Relaxed structures: P63/mmc WSe2(0001) on P63/mmc InGaO3(0001)

2 cells of WSe2(0001) on 2 of InGaO3(0001), with [11-20] along [2-1-10]; the film is strained by +0.7% and +0.7% in the plane and −0.1% along its normal. The learned potential PET-MAD placed the film on the substrate, for up to three pairs of terminations. DFT then relaxed up to 6 Å on each side of the interface, with the rest of the substrate held and the rest of the film rigid, and the same atoms of each slab alone.

The strained slab of P63/mmc WSe2(0001) alone (16 Se and 8 W atoms), relaxed in r2SCAN+rVV10:
24
Lattice="-1.6608 2.8765 0 -4.9823 -2.8765 0 0 0 36" pbc="T T F"
Se -4.903 -0.878 6.453
Se -1.581 -0.878 6.453
W -3.242 -1.837 8.11
W -1.581 1.04 8.11
Se -4.903 -0.878 9.765
Se -1.581 -0.878 9.765
Se -4.902 -2.793 13.011
Se -3.241 0.083 13.011
W -3.242 -1.835 14.67
W -1.581 1.042 14.67
Se -4.902 -2.792 16.33
Se -3.242 0.084 16.33
Se -3.239 -1.836 19.553
Se -1.578 1.04 19.553
W -4.899 -2.795 21.211
W -3.239 0.082 21.211
Se -3.239 -1.837 22.87
Se -1.578 1.039 22.87
Se -4.909 -2.794 26.19
Se -3.248 0.082 26.19
W -3.248 -1.835 27.843
W -1.588 1.042 27.843
Se -4.91 -2.795 29.5
Se -3.249 0.082 29.5
